Relaxed structures: amorphous Zr53La26Ta11Hf10 oxide

A learned potential made each cell by melting and quenching, and DFT then relaxed it at 0 K.

A cell of the glass, with its volume free (Hf4La9O65Ta3Zr18), relaxed in r2SCAN+rVV10:
99
Lattice="11.0013 0 0 0 11.0013 0 0 0 11.0013" pbc="T T T"
La 10.776 2.534 0.031
O 1.308 4.42 0.208
O 7.402 7.219 0.182
Zr 5.191 2.934 0.412
Zr 1.51 10.002 0.365
O 3.944 4.601 0.515
O 3.362 9.448 0.6
O 4.172 1.083 0.82
La 4.617 6.875 0.776
O 6.603 10.568 0.886
O 9.347 0.832 1.066
O 10.22 6.812 1.145
Hf 8.835 8.249 1.187
O 10.69 9.354 1.234
La 8.225 4.853 1.632
O 6.589 2.894 1.941
Zr 2.414 4.436 1.961
O 10.049 3.491 2.071
O 5.758 8.209 2.37
O 1.409 10.915 2.358
O 1.521 2.624 2.497
Zr 3.087 1.139 2.57
O 4.024 3.044 2.566
O 8.334 9.84 2.645
Hf 10.258 10.855 2.605
O 3.434 6.018 2.653
Ta 6.317 9.903 2.694
O 8.349 7.058 2.819
O 0.891 5.124 3.242
O 4.883 10.972 3.17
O 6.399 5.284 3.267
Hf 5.716 3.491 3.668
Ta 10.917 3.329 3.768
O 10.507 1.436 3.869
La 10.614 7.1 3.918
O 10.385 9.683 4.253
O 9.374 4.32 4.375
Zr 7.042 6.892 4.36
O 1.585 8.09 4.455
O 2.948 1.123 4.584
O 6.641 9.14 4.582
O 6.955 2.555 4.875
La 2.813 6.259 4.882
O 5.172 7.204 5.229
La 1.496 10.258 5.225
O 1.466 3.74 5.268
O 4.414 4.014 5.256
O 8.742 7.623 5.382
La 8.555 10.066 5.708
O 7.477 5.495 5.91
Zr 3.112 2.602 5.953
Zr 8.328 3.412 6.033
Ta 5.243 9.047 6.096
O 10.335 2.758 6.158
O 10.892 6.109 6.24
O 3.454 9.36 6.329
O 6.142 10.682 6.507
O 1.611 1.102 6.996
O 8.376 1.285 7.006
O 10.648 10.237 7.023
Zr 0.517 4.325 7.117
O 3.17 6.47 7.114
Hf 9.046 6.589 7.145
La 5.362 5.486 7.239
O 4.407 1.759 7.347
Zr 10.47 1.271 7.59
O 5.644 8.125 7.647
O 6.854 3.373 7.705
O 2.577 3.67 7.672
O 9.357 4.554 7.654
O 8.476 8.641 7.707
Zr 6.298 1.269 7.854
O 7.446 6.246 8.535
O 0.433 2.626 8.712
La 3.162 8.101 8.693
Zr 2.581 1.494 8.814
O 1.014 5.352 8.768
Zr 10.163 9.28 8.83
O 10.117 7.176 8.957
O 3.619 10.753 9.031
O 6.74 10.467 9.111
O 9.869 0.264 9.325
Zr 8.008 4.243 9.321
O 4.453 5.949 9.335
Zr 7.075 8.198 9.358
Zr 2.845 4.775 9.607
O 1.027 9.087 9.576
O 8.561 2.347 9.841
O 3.607 2.856 9.852
O 6.032 1.55 10.002
O 5.226 8.561 10.138
O 8.674 9.293 10.368
Zr 8.071 0.493 10.517
O 1.519 0.823 10.535
O 9.588 4.742 10.514
Zr 0.194 6.181 10.453
Zr 4.916 10.596 10.549
O 2.226 6.755 10.607
O 6.63 4.357 10.763

A cell of the glass, with its volume free (Hf3La8O64Ta4Zr18), relaxed in r2SCAN+rVV10:
97
Lattice="10.8875 0 0 0 10.8875 0 0 0 10.8875" pbc="T T T"
O 4.745 3.753 0.01
Zr 3.971 7.472 0.067
O 7.222 4.716 0.202
O 10.444 4.33 0.324
Zr 1.34 5.474 0.377
Zr 6.871 9.053 0.429
La 6.734 2.268 0.476
O 10.774 7.028 0.603
O 0.266 0.143 0.7
O 2.253 3.44 0.82
O 2.8 8.875 0.821
Ta 1.574 1.449 0.948
O 7.434 10.838 1.004
O 3.274 5.81 1.077
O 8.208 7.745 1.417
O 5.408 8.117 1.725
O 8.652 2.62 1.812
Hf 6.82 6.177 1.814
Zr 3.953 3.832 2.085
O 0.357 2.315 2.16
La 9.345 0.331 2.326
Ta 9.962 3.862 2.3
O 2.549 0.771 2.427
O 8.74 5.436 2.412
Zr 10.04 7.202 2.544
O 0.126 9.031 2.483
O 5.291 2.261 2.554
O 0.544 5.466 2.563
La 3.827 9.575 2.746
O 5.317 5.161 2.786
O 2.572 3.966 3.572
O 3.238 6.835 3.843
O 6.769 6.94 3.776
O 6.34 10.197 3.752
O 9.082 8.858 3.879
O 10.121 3.468 4.19
O 7.978 1.419 4.252
O 10.708 0.344 4.401
Zr 5.841 1.261 4.356
Zr 1.81 5.654 4.44
O 2.09 9.226 4.357
O 0.233 7.191 4.478
Ta 0.21 9.311 4.461
La 2.172 1.612 4.613
Hf 4.998 6.215 4.643
O 4.117 0.04 4.705
Zr 7.228 8.672 4.658
O 4.241 2.595 5.04
Zr 9.536 1.91 5.472
O 5.181 8.046 5.577
O 6.161 4.811 5.685
O 8.789 6.294 5.706
O 3.636 5.274 5.984
Zr 3.378 9.407 6.113
O 10.466 9.023 6.252
O 1.944 10.803 6.327
O 6.188 1.788 6.389
O 1.106 5.638 6.481
O 7.78 8.737 6.577
Zr 4.88 3.498 6.657
Zr 10.402 6.912 6.655
O 0.405 2.124 6.79
O 8.806 0.607 6.914
O 8.629 3.078 6.89
Zr 7.875 4.965 6.866
O 2.634 7.827 7.098
O 4.62 10.127 7.495
Zr 1.323 0.69 8.037
Ta 7.329 1.562 8.014
O 9.636 5.344 8.038
Zr 2.68 6.019 7.962
La 6.02 8.329 8.045
Zr 9.056 9.678 7.958
O 3.271 1.756 8.118
O 6.497 3.691 8.13
O 7.108 6.167 8.329
O 4.029 4.347 8.374
O 10.207 7.872 8.505
O 7.223 10.592 8.486
O 10.604 10.639 8.819
La 10.343 3.279 8.857
O 4.451 6.691 8.987
O 2.395 10.199 9.117
Hf 4.252 0.121 9.282
O 5.748 1.52 9.292
O 1.646 4.578 9.305
O 8.382 2.181 9.488
Zr 5.777 5.085 9.56
Zr 3.096 3.05 9.718
O 8.003 8.611 9.673
O 1.21 1.966 9.822
O 2.088 6.972 9.89
La 8.916 6.466 10.023
O 5.129 9.364 10.179
La 0.808 9.013 10.373
O 6.104 6.815 10.791
O 3.441 1.237 10.865

A cell of the glass, with its volume free (Hf3La10O67Ta4Zr18), relaxed in r2SCAN+rVV10:
102
Lattice="11.1592 0 0 0 11.1592 0 0 0 11.1592" pbc="T T T"
O 5.802 0.2 0.085
Zr 9.311 8.492 0.135
La 3.347 10.837 0.188
O 7.632 1.859 0.47
O 3.499 2.012 0.513
O 9.171 4.491 0.489
O 10.53 6.755 0.538
Zr 1.205 2.572 0.685
Hf 1.224 7.729 1.241
O 10.894 0.853 1.288
O 5.625 3.556 1.297
O 10.908 9.148 1.264
Zr 9.327 2.423 1.386
O 7.926 8.777 1.529
O 2.52 4.112 1.679
O 7.163 5.935 1.784
O 11.023 3.549 2.037
O 3.07 6.997 2.015
O 2.102 9.593 2.026
Zr 10.101 5.423 2.115
La 7.047 10.963 2.216
O 1.905 1.595 2.515
Zr 3.844 2.622 2.479
O 0.744 6.262 2.614
Zr 0.315 10.645 2.624
O 4.927 0.914 2.723
O 5.666 8.818 2.9
O 8.583 3.974 3.005
Zr 7.224 7.611 3.006
O 8.774 1.338 3.052
Zr 6.414 4.433 3.106
Zr 2.566 5.447 3.329
O 9.394 6.955 3.324
O 4.405 4.484 3.402
O 9.637 9.873 3.497
La 3.631 8.648 3.785
O 6.568 6.067 4.325
O 0.752 8.656 4.295
O 0.404 0.36 4.431
Zr 1.323 2.22 4.491
O 3.4 2.274 4.496
O 6.491 2.869 4.505
O 1.372 4.283 4.485
Ta 10.06 8.391 4.539
O 6.624 11.038 4.536
Zr 8.536 2.551 4.625
Zr 4.868 0.847 4.841
O 7.914 8.255 4.911
O 3.244 6.534 5.005
O 3.464 10.608 4.979
O 10.495 2.745 5.323
O 8.372 4.475 5.997
Zr 7.721 6.373 6.024
O 9.996 6.852 5.975
La 1.338 10.252 6.215
O 8.49 1.389 6.335
La 0.011 4.867 6.344
O 10.071 9.345 6.335
La 7.613 10.205 6.397
O 1.408 1.732 6.483
Zr 3.783 5.613 6.782
O 5.372 0.807 6.866
O 4.376 3.738 6.88
O 5.473 9.168 6.956
O 6.046 5.955 7.123
Hf 10.376 1.571 7.17
La 6.549 3.41 7.442
O 2.054 4.864 7.428
O 8.189 7.776 7.603
O 0.998 8.168 7.74
O 3.012 9.896 7.74
Ta 10.15 7.848 7.861
O 0.333 0.124 8.077
O 10.701 3.263 8.095
Ta 4.792 10.618 8.11
La 2.568 2.668 8.415
O 3.615 6.961 8.383
O 10.453 6.103 8.541
O 9.275 0.792 8.809
O 6.654 10.3 8.85
La 6.044 7.719 8.869
Ta 2.445 8.436 9.045
O 6.654 2.016 9.21
O 4.081 0.844 9.267
O 8.193 4.478 9.285
O 10.087 8.994 9.366
O 4.408 3.622 9.656
O 4.217 9.203 9.736
Zr 10.257 4.32 9.798
Zr 10.943 0.023 10.025
Hf 7.668 0.47 10.001
O 1.47 9.71 10.153
O 1.475 1.136 10.388
O 1.252 4.082 10.356
O 5.555 6.021 10.415
O 8.001 7.191 10.371
O 2.032 7.254 10.598
O 10.372 2.43 10.693
Zr 5.394 2.259 10.806
La 3.417 5.336 10.92
Zr 7.36 5.418 10.903
O 9.037 10.589 11.078

A cell of the glass, with its volume free (Hf4La8O66Ta4Zr18), relaxed in r2SCAN+rVV10:
100
Lattice="11.1864 0 0 0 11.1864 0 0 0 11.1864" pbc="T T T"
O 0.152 0.024 0.079
O 8.921 8.141 0.075
O 2.554 7.316 0.192
Ta 10.047 9.738 0.442
La 7.223 0.4 0.561
O 9.315 2.045 0.655
La 4.953 4.622 0.747
Zr 1.24 5.73 0.731
O 2.539 1.221 0.938
O 4.916 10.964 0.883
O 2.801 4.424 1.004
O 6.675 2.806 1.077
O 0.241 3.915 1.24
Zr 8.508 6.495 1.237
O 6.465 6.338 1.318
Hf 4.061 8.437 1.255
O 8.791 4.489 1.427
O 10.553 6.586 1.74
O 8.649 10.237 1.705
O 2.849 9.817 1.921
Zr 1.236 11.129 1.95
O 11.095 9.574 2.105
Ta 10.042 3.024 2.223
O 4.125 6.664 2.334
O 11.157 1.515 2.601
O 4.516 2.26 2.639
O 5.508 8.834 2.638
La 2.117 2.985 2.806
O 1.548 5.924 2.768
Zr 4.245 0.154 2.852
Ta 6.443 2.642 3.054
O 8.148 7.327 3.132
O 6.455 0.642 3.206
Zr 6.1 7.008 3.227
O 8.413 2.661 3.413
O 6.005 4.5 3.412
O 2.377 0.663 3.473
Zr 10.872 6.156 3.691
O 10.714 4.045 3.789
La 9.321 9.592 3.852
Zr 3.027 6.453 4.115
O 3.215 4.276 4.55
O 2.776 8.299 4.521
O 10.645 7.938 4.791
O 4.546 10.841 4.783
O 5.021 6.432 4.901
O 6.156 2.479 5.028
O 9.567 5.719 5.327
O 1.206 6.049 5.285
O 1.31 2.345 5.426
O 10.398 0.065 5.503
Zr 6.301 0.339 5.5
O 7.754 10.174 5.462
Zr 5.202 4.321 5.578
La 8.882 3.591 5.737
Zr 1.813 4.211 6.154
La 3.432 9.38 6.298
O 6.914 4.847 6.439
Ta 0.382 1.048 6.507
Zr 10.676 6.853 6.57
O 3.604 5.093 6.924
O 1.673 10.822 7.016
O 7.373 1.249 7.1
O 10.38 2.4 7.14
O 5.501 10.457 7.168
O 4.98 2.974 7.333
O 0.264 5.048 7.334
La 8.768 10.393 7.624
O 10.47 8.562 7.848
O 2.013 3.204 7.924
O 9.122 6.383 7.884
O 4.681 7.876 8.013
O 2.008 8.126 8.226
O 10.83 0.179 8.364
La 6.78 6.134 8.369
Zr 6.269 1.976 8.655
Zr 3.728 3.969 8.681
O 7.445 8.655 8.738
Zr 1.038 9.795 8.837
Zr 5.65 9.414 8.905
Hf 0.478 4.138 9.127
O 6.617 3.898 9.417
Hf 3.3 7.128 9.469
O 9.78 3.539 9.582
O 2.196 5.262 9.601
O 4.68 5.612 9.65
Zr 9.787 7.263 9.582
O 2.772 10.496 9.639
O 5.702 0.208 9.681
O 7.956 1.762 9.772
Zr 10.264 1.447 10.023
O 0.808 2.337 9.964
O 4.352 2.473 9.967
O 11.056 5.881 10.237
O 0.01 8.729 10.328
O 9.039 10.711 10.269
O 8.237 5.848 10.37
O 4.725 8.432 10.532
Hf 3.737 0.674 10.685
Zr 8.183 3.699 10.735

A cell of the glass, with its volume free (Hf3La10O67Ta4Zr18), relaxed in r2SCAN+rVV10:
102
Lattice="11.1531 0 0 0 11.1531 0 0 0 11.1531" pbc="T T T"
O 8.405 1.121 0.188
La 4.694 6.166 0.314
Zr 1.1 4.702 0.428
Zr 10.079 2.073 0.59
La 6.501 2.425 0.808
O 2.729 11.062 0.895
Zr 8.041 5.525 1.084
O 6.8 7.099 1.096
O 1.016 9.053 1.08
O 11.123 0.383 1.306
O 2.821 4.869 1.398
O 5.098 9.763 1.431
O 3.24 7.516 1.591
O 0.472 3.148 1.734
O 0.437 6.247 1.707
O 9.869 8.346 1.799
La 7.271 9.243 2.011
O 6.69 4.463 2.21
Zr 3.169 9.498 2.194
Ta 10.988 9.989 2.392
O 9.186 2.388 2.47
O 9.338 5.201 2.57
O 6.802 0.972 2.731
La 2.209 1.553 2.702
Hf 2.348 6.281 2.921
O 9.213 10.581 3.012
Zr 10.258 6.927 3.413
O 1.356 10.398 3.417
O 3.847 10.976 3.45
Zr 10.625 3.646 3.602
O 4.179 2.516 3.736
O 3.921 5.638 3.929
Zr 8.532 1.23 4.027
O 1.388 4.183 4.011
O 8.384 7.843 3.959
O 3.067 8.125 4.049
Zr 5.309 0.953 4.092
O 0.221 1.687 4.074
O 0.881 6.769 4.245
O 10.66 8.866 4.375
La 7.335 4.545 4.489
O 7.349 10.528 4.725
O 5.851 8.517 4.834
O 9.823 5.447 4.937
O 9.238 2.955 4.952
Ta 8.857 9.38 5.035
O 6.837 2.189 5.12
Hf 4.486 7.158 5.206
La 3.11 3.939 5.49
O 9.848 11.101 5.484
O 5.604 5.458 5.741
Ta 0.461 0.815 5.802
O 2.356 1.507 5.794
La 1.482 8.364 5.935
O 5.124 0.309 6.058
O 3.047 6.45 6.536
Zr 6.153 9.666 6.5
O 8.248 8.79 6.714
O 3.859 9.357 6.707
O 1.314 10.561 6.83
Zr 10.335 5.279 6.883
O 10.992 1.795 7.149
Zr 6.539 1.826 7.195
O 7.477 0.108 7.302
Zr 3.302 0.247 7.251
O 0.336 6.793 7.339
O 5.492 7.502 7.341
O 6.762 3.943 7.411
O 1.087 4.32 7.379
Hf 5.392 5.449 7.79
O 8.707 5.977 7.818
O 3.866 4.14 7.86
O 4.682 1.685 7.974
O 9.842 3.731 8.157
Zr 2.019 5.924 8.386
O 2.164 8.151 8.487
Ta 4.047 8.375 8.55
O 5.85 9.598 8.578
O 2.183 1.476 8.813
Zr 0.498 2.818 8.846
O 7.572 2.162 8.965
Zr 8.092 4.178 8.997
O 3.948 6.387 9.098
La 7.862 7.757 9.101
O 3.491 10.345 9.1
La 8.689 0.051 9.355
O 6.648 5.795 9.423
Zr 3.863 2.749 9.521
O 10.792 1.145 9.89
O 2.112 3.933 9.87
O 10.321 9.163 9.944
O 0.983 6.323 10.204
La 1.343 10.618 10.228
O 4.475 8.398 10.424
O 10.779 3.63 10.551
O 5.011 3.897 10.634
Zr 5.206 10.331 10.599
O 4.905 1.204 10.652
O 9.197 6.596 10.788
O 7.199 9.841 10.797
O 8.156 3.904 11.054
Zr 10.865 7.666 11.145

A cell of the glass, with its volume free (Hf3La8O64Ta4Zr18), relaxed in r2SCAN+rVV10:
97
Lattice="11.0173 0 0 0 11.0173 0 0 0 11.0173" pbc="T T T"
O 10.499 1.388 0.016
O 9.265 10.032 0.09
Zr 4.395 6.398 0.193
O 2.715 5.313 0.391
O 7.936 2.068 0.494
O 10.311 3.877 0.64
Zr 10.243 8.128 0.622
O 0.263 6.335 0.838
Ta 2.646 8.969 0.964
O 6.488 10.248 0.979
O 3.622 10.537 0.998
O 5.279 1.928 1.156
O 8.1 8.147 1.195
La 3.269 3.147 1.447
La 6.865 3.867 1.418
O 6.042 6.487 1.516
O 8.726 5.759 1.77
O 3.657 7.624 1.858
Zr 10.544 2.053 1.981
Zr 8.187 10.104 2.146
Zr 4.971 0.267 2.45
Zr 10.654 5.203 2.49
O 10.012 8.932 2.546
O 0.965 3.633 2.562
Ta 7.479 6.917 2.585
O 1.628 9.096 2.593
O 9.568 0.437 2.809
O 4.675 4.49 2.839
O 1.01 1.032 2.862
O 9.251 3.361 3.122
O 3.826 1.63 3.306
O 6.815 0.178 3.41
Zr 0.226 10.268 3.59
O 7.394 8.546 3.695
O 7.026 5.448 3.849
O 0.856 6.451 3.759
O 4.646 9.742 3.781
O 9.557 5.753 4.224
La 3.042 8.167 4.423
Ta 5.178 4.691 4.607
La 2.211 2.125 4.811
Zr 8.373 4.009 4.816
Hf 6.337 9.91 4.942
O 1.951 10.395 4.857
O 6.432 3.34 5.005
O 4.957 6.467 5.3
O 3.616 4.068 5.524
Ta 0.083 6.037 5.468
O 10.642 9.667 5.502
O 0.815 4.298 5.662
O 8.106 10.348 5.898
O 0.265 1.405 6.044
O 8.73 2.316 6.039
O 1.775 6.733 6.218
O 5.852 0.44 6.325
O 5.134 8.89 6.288
O 9.517 4.664 6.451
Zr 1.145 10.689 6.739
O 10.178 7.193 6.761
O 2.919 0.986 6.871
Zr 9.253 9.05 6.95
Zr 7.702 1.029 7.136
Zr 10.578 2.988 7.132
Zr 2.631 4.943 7.178
O 6.515 5.243 7.337
Zr 5.558 7.112 7.317
O 2.694 9.424 7.381
Zr 4.398 10.577 7.523
O 1.522 3.234 7.641
O 7.588 7.871 7.551
O 3.762 6.507 7.891
O 10.891 9.565 8.114
O 3.936 3.716 8.368
La 8.773 5.878 8.364
O 9.482 1.693 8.54
O 6.681 2.286 8.475
O 8.47 10.464 8.488
La 1.66 7.887 8.689
O 1.038 0.642 8.774
Zr 2.571 1.988 8.821
O 1.397 5.639 8.804
Zr 5.843 4.167 8.928
O 5.653 9.816 8.902
O 10.371 4.119 8.996
O 4.129 0.839 9.196
O 5.832 6.68 9.547
Hf 10.256 10.981 9.578
O 9.5 7.538 9.845
O 7.738 4.337 9.984
La 7.257 8.63 10.011
Hf 9.22 2.919 10.215
La 6.103 0.802 10.352
O 3.334 8 10.39
O 1.891 2.929 10.531
Zr 0.951 4.745 10.523
O 5.135 4.381 10.888
O 0.929 9.087 10.905
